Relaxed point defects in W7MoSe16 (P-6m2)

Each is one defect in a periodic cell, named by the atoms that it adds and removes. Nearby atoms may have rearranged, and its site needn't be the most stable one. Unless it was free, the lattice is the bulk crystal's, which may come from another functional.

One interstitial Se atom (Mo3Se49W21, charge -2), relaxed in r2SCAN+rVV10:
73
Lattice="9.9026 5.7173 0 0 11.4346 0 0 0 13.1424" pbc="T T T"
Se 1.605 0.931 1.456
Se 0.024 3.797 1.536
Se 6.578 3.797 1.54
Se 3.295 3.86 1.458
Se 1.664 6.671 1.539
Se 4.94 6.674 1.541
Se 8.257 6.657 1.539
Se 6.612 9.538 1.544
Se 3.3 9.555 1.539
Se 4.986 12.365 1.469
Se 8.249 12.373 1.545
Se 9.893 15.253 1.541
Se 3.3 13.338 3.303
Se 3.301 5.688 5.034
Se 6.607 5.709 5.026
Se 1.658 8.572 5.027
Se 4.939 8.574 5.026
Se 8.255 8.585 5.023
Se 0.023 11.445 5.033
Se 6.578 11.446 5.037
Se 9.894 11.423 5.022
Se 8.246 14.301 5.026
Se 1.622 2.874 5.093
Se 3.306 11.388 5.108
Se 4.992 14.309 5.11
W 3.3 3.805 6.737
W 1.635 6.664 6.682
W 4.958 6.668 6.683
W 8.248 6.681 6.682
W 0.002 9.519 6.682
W 6.592 9.518 6.684
W 1.655 12.387 6.735
W 4.949 12.386 6.744
W 8.254 12.397 6.683
Mo 6.641 3.835 6.756
Mo 3.298 9.48 6.756
Mo 9.864 9.549 6.752
Se 3.298 5.736 8.349
Se 9.883 5.707 8.347
Se 1.635 2.864 8.387
Se 4.966 2.866 8.391
Se 6.608 5.749 8.363
Se 1.623 8.551 8.363
Se 4.97 8.552 8.363
Se 8.224 8.567 8.361
Se 3.299 11.415 8.391
Se 6.62 11.421 8.352
Se 9.893 11.459 8.361
Se 8.281 14.284 8.364
Se 3.302 3.83 11.32
Se 1.634 6.691 11.348
Se 4.974 6.692 11.346
Se 8.224 6.673 11.348
Se 6.611 9.503 11.348
Se 1.633 12.376 11.319
Se 4.967 12.378 11.325
Se 8.279 12.392 11.347
Se 9.894 15.214 11.346
Se 3.303 9.509 11.355
Se 9.886 9.538 11.352
Se 6.619 15.252 11.356
W 1.647 2.859 12.969
W 4.951 2.86 12.978
W 0.009 5.718 13.025
W 6.595 5.717 13.026
W 3.306 5.761 12.961
W 1.646 8.581 13.026
W 4.961 8.583 13.026
W 8.255 8.567 13.025
W 3.299 11.432 12.976
W 6.641 11.412 12.963
W 8.25 14.28 13.027
W 9.866 17.125 12.961

One interstitial Se atom (Mo3Se49W21, charge -1, atomic moments summing to 0.8 μB), relaxed in r2SCAN+rVV10:
73
Lattice="9.9026 5.7173 0 0 11.4346 0 0 0 13.1424" pbc="T T T"
Se 3.393 3.907 1.435
Se 5.098 12.38 1.444
Se 0.097 3.822 1.531
Se 1.742 6.689 1.523
Se 5.016 6.694 1.526
Se 8.325 6.677 1.544
Se 0.068 9.542 1.547
Se 3.382 9.562 1.531
Se 6.686 9.554 1.529
Se 1.727 12.403 1.467
Se 8.328 12.387 1.531
Se 6.657 15.251 1.53
Se 3.309 13.343 3.304
Se 3.219 5.68 5.043
Se 6.532 5.704 5.019
Se 9.847 5.709 5.044
Se 1.583 8.55 5.041
Se 4.861 8.555 5.043
Se 8.175 8.571 5.036
Se 6.503 11.421 5.043
Se 9.819 11.408 5.037
Se 8.181 14.281 5.02
Se 4.863 2.833 5.098
Se 1.508 2.858 5.121
Se 3.207 11.341 5.132
W 3.197 3.791 6.737
Mo 6.557 3.815 6.721
W 1.561 6.649 6.699
W 4.886 6.646 6.692
W 8.171 6.662 6.69
W 6.518 9.502 6.698
W 4.861 12.347 6.74
W 8.176 12.382 6.69
W 9.828 15.22 6.692
W 1.571 0.933 6.751
Mo 3.217 9.457 6.771
Mo 9.78 9.533 6.764
Se 1.555 2.848 8.406
Se 4.885 2.847 8.369
Se 3.226 5.715 8.363
Se 6.536 5.712 8.362
Se 9.804 5.688 8.364
Se 1.541 8.535 8.383
Se 4.9 8.53 8.38
Se 8.147 8.545 8.378
Se 3.222 11.396 8.409
Se 6.543 11.41 8.363
Se 9.814 11.448 8.377
Se 8.189 14.278 8.361
Se 0.06 3.832 11.342
Se 3.378 3.848 11.303
Se 1.703 6.713 11.33
Se 5.057 6.708 11.325
Se 0.064 9.534 11.347
Se 3.374 9.53 11.342
Se 6.689 9.514 11.331
Se 1.715 12.395 11.339
Se 5.047 12.393 11.308
Se 8.357 12.415 11.33
Se 6.698 15.271 11.34
Se 8.317 6.681 11.35
W 3.385 5.786 12.943
W 6.726 11.426 12.948
W 1.734 2.895 12.975
W 0.083 5.734 13.01
W 6.673 5.734 13.017
W 1.719 8.602 13.017
W 5.035 8.598 13.01
W 8.333 8.582 13.019
W 0.048 11.428 12.992
W 3.4 11.446 12.977
W 5.035 14.313 12.963
W 8.327 14.301 13.019

One interstitial W atom (Mo3Se48W22, charge +2, atomic moments summing to 1.9 μB), relaxed in r2SCAN+rVV10:
73
Lattice="9.9026 5.7173 0 0 11.4346 0 0 0 13.1424" pbc="T T T"
Se 1.711 12.355 1.55
Se 0.017 3.787 1.625
Se 3.309 3.793 1.566
Se 1.654 6.675 1.634
Se 4.961 6.674 1.634
Se 8.25 6.655 1.639
Se 0 9.512 1.63
Se 3.308 9.527 1.61
Se 6.616 9.511 1.627
Se 4.909 12.358 1.557
Se 8.268 12.369 1.638
Se 6.599 15.222 1.627
W 3.297 13.334 3.286
Se 0.004 0.022 4.948
Se 6.602 5.733 4.938
Se 1.638 8.566 4.934
Se 4.95 8.565 4.932
Se 8.233 8.59 4.93
Se 6.583 11.457 4.95
Se 9.887 11.451 4.94
Se 8.257 14.305 4.927
Se 1.703 2.884 5.01
Se 4.879 2.886 5.016
Se 3.294 5.714 4.967
Se 3.292 11.453 5.002
Mo 6.62 3.825 6.601
W 1.637 6.68 6.609
W 4.948 6.681 6.61
W 8.241 6.692 6.598
Mo 3.294 9.508 6.602
W 6.587 9.537 6.597
Mo 9.872 9.542 6.603
W 8.244 12.409 6.6
W 9.897 15.254 6.596
W 1.627 0.96 6.659
W 3.287 3.865 6.711
W 4.956 12.391 6.659
Se 1.613 2.876 8.311
Se 4.973 2.877 8.305
Se 6.604 5.729 8.265
Se 9.873 5.716 8.28
Se 3.293 5.785 8.313
Se 1.635 8.585 8.266
Se 4.95 8.584 8.268
Se 8.231 8.588 8.265
Se 3.292 11.419 8.29
Se 6.616 11.434 8.282
Se 9.885 11.448 8.266
Se 8.256 14.306 8.266
Se 3.309 3.825 11.422
Se 1.652 6.66 11.442
Se 4.965 6.659 11.442
Se 8.248 6.654 11.443
Se 3.308 9.463 11.396
Se 6.619 9.513 11.443
Se 9.889 9.526 11.424
Se 1.628 12.365 11.408
Se 4.988 12.367 11.404
Se 8.271 12.372 11.443
Se 6.63 15.244 11.427
Se 9.899 15.231 11.444
W 3.313 11.374 13.009
W 1.638 2.856 13.054
W 0.013 5.699 13.113
W 3.309 5.738 13.103
W 6.606 5.7 13.114
W 1.66 8.567 13.102
W 4.958 8.566 13.102
W 8.266 8.556 13.11
W 6.635 11.415 13.103
W 4.98 14.286 13.056
W 8.257 14.272 13.112
W 9.882 17.132 13.105

One interstitial W atom (Mo3Se48W22, charge +3, atomic moments summing to 2.8 μB), relaxed in r2SCAN+rVV10:
73
Lattice="9.9026 5.7173 0 0 11.4346 0 0 0 13.1424" pbc="T T T"
Se 0.011 3.806 1.632
Se 3.313 3.811 1.584
Se 1.655 6.684 1.639
Se 4.963 6.683 1.64
Se 8.243 6.66 1.639
Se 3.31 9.526 1.633
Se 6.625 9.512 1.638
Se 1.656 12.378 1.583
Se 4.965 12.381 1.593
Se 8.278 12.376 1.638
Se 6.609 15.24 1.633
Se 9.897 15.229 1.64
W 3.299 1.905 3.286
Se 3.292 5.716 4.943
Se 6.608 5.735 4.927
Se 9.896 5.721 4.943
Se 1.636 8.556 4.928
Se 4.949 8.555 4.927
Se 8.221 8.585 4.93
Se 6.589 11.438 4.944
Se 9.877 11.452 4.93
Se 8.266 14.3 4.927
Se 1.639 2.861 4.974
Se 4.941 2.862 4.984
Se 3.288 11.436 4.982
W 1.622 0.95 6.64
W 3.285 3.832 6.64
Mo 6.624 3.832 6.595
W 1.63 6.666 6.596
W 4.951 6.667 6.596
W 8.242 6.683 6.596
W -0.001 9.525 6.597
Mo 3.292 9.495 6.595
W 6.58 9.526 6.597
Mo 9.864 9.548 6.596
W 4.957 12.38 6.641
W 8.24 12.402 6.597
Se 1.621 2.872 8.278
Se 4.961 2.873 8.273
Se 3.292 5.736 8.275
Se 6.601 5.724 8.263
Se 9.878 5.71 8.276
Se 1.641 8.567 8.263
Se 4.941 8.566 8.264
Se 8.232 8.583 8.263
Se 3.29 11.414 8.274
Se 6.606 11.428 8.276
Se 9.883 11.443 8.264
Se 8.252 14.302 8.264
Se 3.311 3.83 11.438
Se 1.66 6.676 11.446
Se 4.96 6.676 11.446
Se 8.252 6.659 11.446
Se -0.001 9.519 11.446
Se 3.31 9.507 11.432
Se 6.62 9.518 11.446
Se 9.899 9.531 11.431
Se 1.64 12.37 11.438
Se 4.98 12.371 11.435
Se 8.271 12.377 11.446
Se 6.626 15.25 11.432
W 1.639 2.866 13.073
W 0.019 5.709 13.114
W 6.601 5.711 13.115
W 3.311 5.751 13.11
W 1.656 8.58 13.115
W 4.964 8.579 13.115
W 8.269 8.563 13.114
W 3.315 11.404 13.074
W 6.643 11.411 13.109
W 4.984 14.297 13.074
W 8.257 14.281 13.115
W 9.879 17.126 13.11

One interstitial W atom (Mo3Se48W22, charge +1, atomic moments summing to 0.9 μB), relaxed in r2SCAN+rVV10:
73
Lattice="9.9026 5.7173 0 0 11.4346 0 0 0 13.1424" pbc="T T T"
Se 3.348 3.758 1.542
Se 1.719 12.372 1.542
Se 4.901 12.416 1.532
Se 0.03 3.793 1.623
Se 1.66 6.672 1.638
Se 4.961 6.671 1.629
Se 8.255 6.66 1.638
Se 0.004 9.519 1.629
Se 3.315 9.544 1.614
Se 6.615 9.524 1.631
Se 8.263 12.378 1.631
Se 6.595 15.225 1.614
W 3.304 13.337 3.283
Se 6.597 5.726 4.939
Se 1.638 8.571 4.939
Se 4.944 8.569 4.927
Se 8.24 8.581 4.936
Se 9.889 11.438 4.935
Se 8.251 14.299 4.927
Se 0.007 0.019 4.963
Se 1.719 2.817 5.036
Se 4.869 2.87 5.025
Se 3.286 5.697 4.963
Se 3.247 11.496 5.024
Se 6.569 11.451 4.951
W 1.633 6.674 6.606
W 4.936 6.677 6.604
W 8.238 6.678 6.606
Mo 3.301 9.512 6.603
W 6.585 9.53 6.596
Mo 9.882 9.538 6.605
W 8.24 12.396 6.596
Mo 6.614 15.25 6.603
W 9.886 15.251 6.604
W 1.598 0.938 6.721
W 3.285 3.86 6.722
W 4.952 12.384 6.669
Se 1.61 2.879 8.333
Se 4.972 2.872 8.313
Se 6.589 5.725 8.263
Se 9.835 5.69 8.313
Se 3.289 5.785 8.314
Se 1.635 8.579 8.262
Se 4.949 8.576 8.266
Se 8.231 8.582 8.263
Se 3.297 11.406 8.314
Se 6.619 11.422 8.285
Se 9.884 11.445 8.263
Se 8.249 14.291 8.266
Se 3.305 3.837 11.4
Se 1.653 6.669 11.443
Se 4.965 6.666 11.445
Se 8.254 6.668 11.443
Se 0.01 9.518 11.445
Se 3.312 9.464 11.395
Se 6.62 9.516 11.445
Se 9.886 9.538 11.42
Se 1.629 12.37 11.4
Se 4.991 12.364 11.382
Se 8.272 12.377 11.445
Se 6.663 15.268 11.395
W 1.642 2.863 13.044
W 3.316 11.38 12.999
W 5.006 14.307 12.999
W 0.016 5.706 13.113
W 3.303 5.734 13.103
W 6.615 5.702 13.107
W 1.67 8.571 13.107
W 4.961 8.573 13.104
W 8.27 8.567 13.113
W 6.627 11.42 13.101
W 8.259 14.286 13.105
W 9.888 17.14 13.103

One interstitial Mo atom (Mo4Se48W21, charge +2, atomic moments summing to 3.7 μB), relaxed in r2SCAN+rVV10:
73
Lattice="9.9026 5.7173 0 0 11.4346 0 0 0 13.1424" pbc="T T T"
Se 0.01 3.809 1.608
Se 3.325 3.834 1.569
Se 1.658 6.682 1.615
Se 4.964 6.68 1.616
Se 8.245 6.661 1.618
Se 0 9.512 1.62
Se 3.318 9.523 1.612
Se 6.628 9.516 1.605
Se 1.654 12.366 1.566
Se 5.018 12.354 1.571
Se 8.278 12.372 1.605
Se 6.615 15.237 1.612
Mo 3.295 1.907 3.301
Se 6.603 5.734 4.948
Se 8.264 14.298 4.949
Se 1.577 2.893 4.987
Se 4.949 2.876 5.001
Se 3.284 5.72 4.962
Se 9.889 5.723 4.96
Se 1.635 8.56 4.952
Se 4.947 8.556 4.953
Se 8.222 8.588 4.965
Se 3.278 11.406 4.995
Se 6.592 11.434 4.968
Se 9.873 11.447 4.965
W 1.62 0.962 6.642
W 3.267 3.826 6.643
Mo 6.622 3.833 6.617
W 1.627 6.672 6.622
W 4.948 6.666 6.619
W 8.234 6.681 6.619
Mo 3.289 9.492 6.628
W 6.574 9.524 6.628
W 4.945 12.379 6.644
W 8.237 12.407 6.626
W 9.899 15.243 6.617
Mo 9.85 9.554 6.655
Se 1.623 2.868 8.301
Se 4.948 2.87 8.279
Se 3.287 5.726 8.288
Se 6.596 5.721 8.285
Se 9.883 5.717 8.286
Se 1.635 8.57 8.289
Se 4.939 8.561 8.292
Se 8.216 8.575 8.299
Se 3.284 11.424 8.285
Se 6.592 11.436 8.293
Se 9.879 11.458 8.3
Se 8.25 14.306 8.288
Se 0.009 3.808 11.414
Se 3.316 3.821 11.423
Se 1.663 6.679 11.42
Se 4.965 6.672 11.42
Se 8.256 6.655 11.424
Se 0.005 9.522 11.424
Se 3.314 9.515 11.417
Se 6.624 9.505 11.413
Se 1.651 12.373 11.429
Se 4.98 12.374 11.41
Se 8.284 12.383 11.412
Se 6.622 15.245 11.418
W 1.65 2.866 13.068
W 0.025 5.711 13.085
W 6.605 5.71 13.093
W 3.315 5.75 13.08
W 1.66 8.58 13.092
W 4.969 8.573 13.088
W 8.273 8.559 13.087
W 3.33 11.41 13.066
W 6.654 11.407 13.059
W 4.986 14.287 13.065
W 8.264 14.282 13.091
W 9.883 17.127 13.089

One interstitial Mo atom (Mo4Se48W21, charge +3, atomic moments summing to 2.8 μB), relaxed in r2SCAN+rVV10:
73
Lattice="9.9026 5.7173 0 0 11.4346 0 0 0 13.1424" pbc="T T T"
Se 0.007 3.808 1.628
Se 3.31 3.823 1.583
Se 1.653 6.685 1.634
Se 4.963 6.685 1.637
Se 8.241 6.661 1.634
Se 3.309 9.524 1.631
Se 6.624 9.513 1.633
Se 1.644 12.375 1.582
Se 4.977 12.375 1.594
Se 8.277 12.377 1.633
Se 6.611 15.243 1.63
Se 9.896 15.229 1.637
Mo 3.301 13.339 3.288
Se 3.292 5.718 4.944
Se 6.609 5.735 4.931
Se 9.894 5.718 4.945
Se 1.636 8.555 4.931
Se 4.95 8.554 4.932
Se 8.222 8.583 4.935
Se 6.593 11.435 4.947
Se 9.877 11.451 4.935
Se 8.267 14.299 4.932
Se 1.627 2.866 4.972
Se 4.954 2.866 4.985
Se 3.29 11.424 4.983
W 1.625 0.952 6.634
W 3.285 3.827 6.634
Mo 6.626 3.832 6.6
W 1.631 6.666 6.599
W 4.953 6.665 6.6
W 8.242 6.682 6.6
W 0.001 9.524 6.601
Mo 3.292 9.492 6.6
W 6.581 9.524 6.601
Mo 9.864 9.547 6.603
W 4.956 12.38 6.636
W 8.242 12.401 6.601
Se 1.625 2.869 8.277
Se 4.958 2.871 8.272
Se 3.292 5.73 8.274
Se 6.602 5.724 8.268
Se 9.883 5.712 8.275
Se 1.642 8.565 8.268
Se 4.942 8.564 8.269
Se 8.232 8.581 8.269
Se 3.29 11.416 8.273
Se 6.604 11.429 8.277
Se 9.885 11.443 8.269
Se 8.253 14.301 8.268
Se 3.311 3.829 11.439
Se 1.66 6.678 11.442
Se 4.959 6.678 11.441
Se 8.25 6.659 11.442
Se 3.309 9.513 11.433
Se 6.619 9.518 11.441
Se 9.9 9.531 11.429
Se 1.641 12.371 11.44
Se 4.977 12.373 11.436
Se 8.27 12.378 11.441
Se 6.621 15.248 11.432
Se 9.901 15.236 11.441
W 1.639 2.866 13.077
W 0.018 5.711 13.11
W 6.599 5.712 13.111
W 3.312 5.753 13.105
W 1.654 8.582 13.111
W 4.964 8.58 13.112
W 8.268 8.564 13.11
W 3.315 11.409 13.08
W 6.643 11.411 13.103
W 4.981 14.295 13.08
W 8.256 14.282 13.112
W 9.877 17.125 13.105

One interstitial Mo atom (Mo4Se48W21, charge +1, atomic moments summing to 2.8 μB), relaxed in r2SCAN+rVV10:
73
Lattice="9.9026 5.7173 0 0 11.4346 0 0 0 13.1424" pbc="T T T"
Se 1.663 0.985 1.544
Se 3.281 3.788 1.546
Se 0.014 3.804 1.592
Se 1.659 6.673 1.612
Se 4.962 6.673 1.624
Se 8.254 6.662 1.613
Se 0.004 9.519 1.625
Se 3.312 9.534 1.614
Se 6.628 9.517 1.602
Se 5.007 12.357 1.575
Se 8.275 12.371 1.602
Se 6.602 15.236 1.615
Mo 3.288 1.911 3.3
Se 6.597 5.726 4.941
Se 1.638 8.569 4.943
Se 1.586 2.891 4.976
Se 3.29 5.709 4.957
Se 9.901 5.724 4.956
Se 4.946 8.567 4.956
Se 8.226 8.589 4.97
Se 6.59 11.437 4.987
Se 9.874 11.446 4.969
Se 3.329 11.461 5.021
Se 4.937 14.247 5.024
Se 8.254 14.295 4.955
W 1.624 0.971 6.646
W 3.267 3.819 6.646
Mo 6.612 3.836 6.621
W 1.634 6.677 6.615
W 4.95 6.666 6.614
W 8.234 6.673 6.614
W -0.001 9.525 6.614
Mo 3.281 9.502 6.623
W 6.579 9.525 6.637
W 8.24 12.402 6.637
Mo 9.856 9.553 6.666
W 4.976 12.366 6.707
Se 1.623 2.87 8.308
Se 4.949 2.882 8.301
Se 3.289 5.73 8.282
Se 6.595 5.726 8.284
Se 9.882 5.714 8.281
Se 1.636 8.57 8.284
Se 4.932 8.561 8.289
Se 8.22 8.563 8.299
Se 3.275 11.419 8.303
Se 6.628 11.415 8.328
Se 9.893 11.463 8.3
Se 8.251 14.311 8.288
Se 3.323 3.826 11.405
Se 1.669 6.679 11.423
Se 4.965 6.673 11.424
Se 8.255 6.651 11.424
Se 0.005 9.517 11.425
Se 3.312 9.511 11.42
Se 6.613 9.503 11.414
Se 9.879 9.543 11.382
Se 1.649 12.362 11.407
Se 4.979 12.372 11.402
Se 8.281 12.392 11.414
Se 6.624 15.247 11.421
W 1.623 2.877 13.011
W 0.021 5.709 13.078
W 3.321 5.74 13.084
W 6.602 5.711 13.096
W 1.658 8.58 13.095
W 4.963 8.57 13.094
W 8.271 8.563 13.078
W 3.329 11.416 13.06
W 6.647 11.409 13.054
W 4.982 14.281 13.06
W 8.264 14.288 13.095
W 9.893 17.124 13.086

Se in place of one W atom (Mo3Se49W20, charge -2), loosely relaxed in r2SCAN+rVV10:
72
Lattice="9.9026 5.7173 0 0 11.4346 0 0 0 13.1424" pbc="T T T"
W 0.019 5.647 -0.001
W 3.325 5.678 0
Se 9.289 6.076 0.002
W 1.709 8.502 -0.001
W 4.923 8.595 -0.001
W 3.398 11.427 0
W 6.649 11.444 0.001
W 5.024 14.316 -0.001
Se 0.047 3.695 1.614
Se 0.039 9.441 1.633
Se 1.747 12.402 1.631
Se 6.732 15.27 1.612
Se 3.405 3.814 1.695
Se 1.666 6.605 1.664
Se 4.917 6.688 1.661
Se 3.295 9.536 1.669
Se 6.572 9.556 1.658
Se 8.304 12.3 1.696
Se 5.016 12.413 1.667
Se 7.966 6.84 1.969
Se 1.653 2.855 4.897
Se 0 5.72 4.901
Se 3.297 5.717 4.911
Se 6.595 5.713 4.911
Se 9.9 5.717 4.908
Se 1.644 8.578 4.9
Se 4.947 8.576 4.903
Se 8.251 8.581 4.911
Se 3.294 11.437 4.899
Se 6.598 11.436 4.911
Se 4.947 14.289 4.901
Se 8.255 14.29 4.896
W 1.655 0.957 6.57
Mo 0.006 3.814 6.569
W 3.296 3.801 6.57
W 1.639 6.679 6.57
W 4.952 6.675 6.57
W 8.241 6.674 6.571
Mo 3.295 9.531 6.572
W 6.595 9.523 6.57
W 4.936 12.39 6.57
W 8.257 12.394 6.569
Mo 6.601 15.236 6.569
W 9.899 15.237 6.57
Se 1.652 2.854 8.243
Se 0 5.72 8.237
Se 3.296 5.717 8.229
Se 6.595 5.711 8.231
Se 9.901 5.716 8.233
Se 1.643 8.576 8.243
Se 4.949 8.575 8.241
Se 8.252 8.582 8.231
Se 3.295 11.438 8.243
Se 6.598 11.437 8.229
Se 4.948 14.29 8.237
Se 8.255 14.291 8.243
Se 7.959 6.844 11.169
Se 3.405 3.816 11.445
Se 8.302 12.298 11.444
Se 0.046 3.694 11.526
Se 1.665 6.605 11.478
Se 4.915 6.689 11.481
Se 0.038 9.439 11.504
Se 3.295 9.536 11.473
Se 6.571 9.557 11.483
Se 1.748 12.402 11.508
Se 5.015 12.413 11.474
Se 6.731 15.271 11.528
W 1.823 2.862 13.14
W 6.614 5.837 13.141
W 8.162 8.511 13.141
W 8.341 14.145 13.14

Se in place of one Mo atom (Mo2Se49W21, charge -2), loosely relaxed in r2SCAN+rVV10:
72
Lattice="9.9026 5.7173 0 0 11.4346 0 0 0 13.1424" pbc="T T T"
Se 0.007 3.808 1.663
Se 3.312 3.815 1.655
Se 1.653 6.668 1.667
Se 4.957 6.67 1.664
Se 8.255 6.669 1.667
Se 0.003 9.525 1.664
Se 3.309 9.524 1.66
Se 6.611 9.526 1.665
Se 1.654 12.378 1.655
Se 4.961 12.383 1.661
Se 8.26 12.381 1.666
Se 6.61 15.243 1.66
Se 1.94 2.685 4.593
Se 6.503 5.716 4.873
Se 4.892 8.553 4.902
Se 8.154 8.56 4.935
Se 1.598 8.659 4.869
Se 3.329 11.409 4.909
Se 6.604 11.428 4.902
Se 9.867 11.514 4.936
Se 4.985 14.275 4.905
Se 8.239 14.352 4.904
Se 3.178 5.695 4.957
Se 9.856 5.831 4.957
W 1.744 1.019 6.568
Se 0.627 3.475 6.563
W 3.29 3.688 6.567
Mo 6.578 3.848 6.567
W 4.889 6.652 6.568
W 8.079 6.669 6.57
W 1.562 6.82 6.569
Mo 3.253 9.52 6.567
W 6.506 9.536 6.569
W 4.973 12.373 6.568
W 8.197 12.458 6.567
W 9.886 15.306 6.568
Se 3.178 5.694 8.178
Se 9.858 5.831 8.179
Se 4.892 8.552 8.234
Se 8.149 8.557 8.209
Se 3.329 11.409 8.227
Se 6.604 11.43 8.234
Se 9.868 11.513 8.199
Se 4.985 14.276 8.23
Se 8.24 14.351 8.231
Se 6.502 5.712 8.264
Se 1.6 8.66 8.266
Se 1.945 2.684 8.54
Se 0.006 3.808 11.47
Se 3.312 3.817 11.478
Se 1.653 6.668 11.468
Se 4.957 6.669 11.471
Se 8.256 6.67 11.468
Se 0.004 9.526 11.472
Se 3.308 9.524 11.474
Se 6.611 9.525 11.466
Se 1.653 12.376 11.478
Se 4.959 12.384 11.47
Se 8.262 12.383 11.466
Se 6.611 15.243 11.474
W 1.66 2.854 13.138
W 0.006 5.715 13.138
W 3.307 5.723 13.139
W 6.609 5.717 13.138
W 1.655 8.571 13.138
W 4.964 8.573 13.138
W 8.257 8.572 13.138
W -0.001 11.428 13.139
W 3.309 11.429 13.138
W 6.614 11.429 13.136
W 4.961 14.29 13.138
W 8.261 14.284 13.138

W in place of one Se atom (Mo3Se47W22, charge +1, atomic moments summing to 0.9 μB), relaxed in r2SCAN+rVV10:
72
Lattice="9.9026 5.7173 0 0 11.4346 0 0 0 13.1424" pbc="T T T"
W 1.62 2.875 0.047
W 4.956 8.536 0.047
W 3.379 11.462 0.029
W 6.517 11.486 0.033
W 4.969 14.209 0.027
W 8.292 14.31 0.046
W 3.311 5.7 0.06
W 6.602 5.692 0.057
W 1.672 8.59 0.058
W 8.244 8.579 0.057
W 0.021 11.433 0.061
W 9.896 11.441 0.057
Se 3.303 3.761 1.71
Se 4.959 6.643 1.726
Se 1.656 6.673 1.719
Se 8.253 6.664 1.719
Se 0.026 9.535 1.727
Se 9.88 9.542 1.725
Se 3.353 9.553 1.719
Se 6.559 9.553 1.705
Se 1.694 12.409 1.712
Se 8.21 12.413 1.706
Se 6.608 15.188 1.717
W 4.94 12.403 1.81
Se 1.64 2.859 4.884
Se 3.296 5.713 4.892
Se 6.6 5.715 4.886
Se 9.899 5.715 4.892
Se 1.646 8.57 4.887
Se 4.95 8.565 4.883
Se 8.244 8.571 4.887
Se 3.312 11.442 4.883
Se 6.583 11.44 4.891
Se 9.898 11.436 4.887
Se 4.946 14.271 4.884
Se 8.255 14.291 4.884
W 1.651 0.959 6.545
W 3.29 3.799 6.545
W 1.639 6.67 6.55
W 4.952 6.668 6.549
W 8.241 6.67 6.55
Mo 3.302 9.524 6.544
W 6.591 9.517 6.546
W 8.252 12.393 6.547
Mo 6.602 15.24 6.544
W 9.9 15.237 6.549
Mo 9.894 9.528 6.55
W 4.94 12.387 6.567
Se 1.645 2.856 8.215
Se 4.945 2.862 8.213
Se 3.295 5.71 8.207
Se 6.599 5.712 8.213
Se 9.901 5.717 8.207
Se 1.648 8.572 8.213
Se 4.949 8.568 8.215
Se 8.242 8.573 8.214
Se 3.29 11.43 8.214
Se 6.603 11.427 8.21
Se 9.895 11.436 8.215
Se 8.252 14.29 8.215
Se 4.957 12.384 11.404
Se 1.649 0.977 11.531
Se 3.277 3.802 11.532
Se 4.953 6.63 11.528
Se 1.658 6.674 11.548
Se 8.255 6.662 11.548
Se 0.038 9.547 11.526
Se 3.323 9.508 11.517
Se 6.591 9.506 11.531
Se 9.872 9.546 11.531
Se 8.267 12.408 11.53
Se 6.634 15.239 11.516

W in place of one Se atom (Mo3Se47W22, charge -3, atomic moments summing to 0.8 μB), relaxed in r2SCAN+rVV10:
72
Lattice="9.9026 5.7173 0 0 11.4346 0 0 0 13.1424" pbc="T T T"
W 1.661 2.848 0.007
W 4.928 2.845 0.007
W 0.003 5.679 0.015
W 3.302 5.655 0.016
W 6.604 5.69 0.012
W 1.655 8.562 0.015
W 4.942 8.556 0.012
W 8.275 8.55 0.009
W 0.007 11.42 0.013
W 3.298 11.42 0.013
W 6.614 11.419 0.009
W 8.258 14.258 0.011
Se 0.023 3.78 1.699
Se 3.284 3.771 1.715
Se 1.656 6.638 1.684
Se 4.952 6.641 1.672
Se 8.254 6.645 1.68
Se 0.001 9.508 1.678
Se 3.3 9.514 1.679
Se 6.608 9.508 1.667
Se 1.655 12.381 1.691
Se 4.955 12.369 1.678
Se 8.258 12.36 1.682
Se 6.601 15.22 1.674
Se 0.019 5.65 4.834
Se 3.297 5.673 4.833
Se 1.647 8.632 4.82
Se 0.001 0.089 4.876
Se 6.6 5.675 4.908
Se 8.159 8.534 4.853
Se 4.928 8.569 4.868
Se 6.602 11.408 4.924
Se 3.298 11.545 4.862
Se 5.026 14.259 4.865
Se 8.277 14.269 4.856
W 1.652 3.548 5.227
W 1.662 1.096 6.471
W 1.656 6.737 6.484
W 4.93 6.663 6.542
W 0.007 9.53 6.512
Mo 3.282 9.554 6.51
W 8.195 6.701 6.56
W 6.56 9.468 6.569
Mo 9.617 9.452 6.644
W 4.976 12.422 6.574
W 8.289 12.383 6.551
Mo 6.653 15.178 6.569
W 3.581 3.785 6.653
Se 0.027 0.044 8.151
Se 1.663 2.948 8.176
Se 0.033 5.728 8.198
Se 6.578 5.686 8.207
Se 3.284 5.765 8.208
Se 1.653 8.603 8.174
Se 4.89 8.571 8.205
Se 6.624 11.406 8.204
Se 3.263 11.484 8.171
Se 8.323 14.277 8.221
Se 8.09 8.476 8.373
Se 5.1 14.208 8.376
Se 0.008 3.79 11.471
Se 3.293 3.783 11.455
Se 1.654 6.643 11.496
Se 4.947 6.64 11.494
Se 8.255 6.642 11.487
Se 0.002 9.509 11.488
Se 3.297 9.512 11.487
Se 6.604 9.505 11.495
Se 1.653 12.374 11.476
Se 4.949 12.366 11.484
Se 8.26 12.36 11.48
Se 6.602 15.22 11.489
